Relaxed structures: RbAgHgSe2

In RbAgHgSe2, a fraction x of the Hg atoms was replaced by Cd. Every composition used one cell of 10 atoms with 2 of these sites, and the atoms and the lattice relaxed.

RbAgHgSe2 (started in I-4m2), relaxed in PBEsol (VASP):
{"group": "F222", "cell": {"a": 6.116, "b": 6.118, "c": 14.171}, "sites": [["Ag", "4c", 0.25, 0.25, 0.25], ["Hg", "4d", 0.25, 0.25, 0.75], ["Rb", "4a", 0, 0, 0], ["Se", "8g", 0, 0, 0.3697]]}

RbAgHgSe2 (started in I-4m2), relaxed in r2SCAN+rVV10 (VASP):
{"group": "F222", "cell": {"a": 6.135, "b": 6.136, "c": 14.354}, "sites": [["Ag", "4c", 0.25, 0.25, 0.25], ["Hg", "4d", 0.25, 0.25, 0.75], ["Rb", "4a", 0, 0, 0], ["Se", "8g", 0, 0, 0.3699]]}

Rb2Ag2CdHgSe4 (C222), relaxed in PBEsol (VASP):
{"group": "C222", "cell": {"a": 6.094, "b": 14.262, "c": 6.094}, "sites": [["Ag", "2a", 0, 0, 0], ["Ag", "2c", 0, 0.5, 0.5], ["Cd", "2b", 0, 0.5, 0], ["Hg", "2d", 0, 0, 0.5], ["Rb", "4k", 0.25, 0.25, 0.7458], ["Se", "8l", 0.2472, 0.3818, 0.2468]]}

Rb2Ag2CdHgSe4 (C222), relaxed in r2SCAN (VASP):
{"group": "C222", "cell": {"a": 6.171, "b": 14.593, "c": 6.171}, "sites": [["Ag", "2a", 0, 0, 0], ["Ag", "2c", 0, 0.5, 0.5], ["Cd", "2b", 0, 0.5, 0], ["Hg", "2d", 0, 0, 0.5], ["Rb", "4k", 0.25, 0.25, 0.7457], ["Se", "8l", 0.2469, 0.384, 0.2466]]}

Rb2Ag2CdHgSe4 (C222), relaxed in r2SCAN+rVV10 (VASP):
{"group": "C222", "cell": {"a": 6.118, "b": 14.414, "c": 6.116}, "sites": [["Ag", "2a", 0, 0, 0], ["Ag", "2c", 0, 0.5, 0.5], ["Cd", "2b", 0, 0.5, 0], ["Hg", "2d", 0, 0, 0.5], ["Rb", "4k", 0.25, 0.25, 0.7455], ["Se", "8l", 0.247, 0.3817, 0.2465]]}
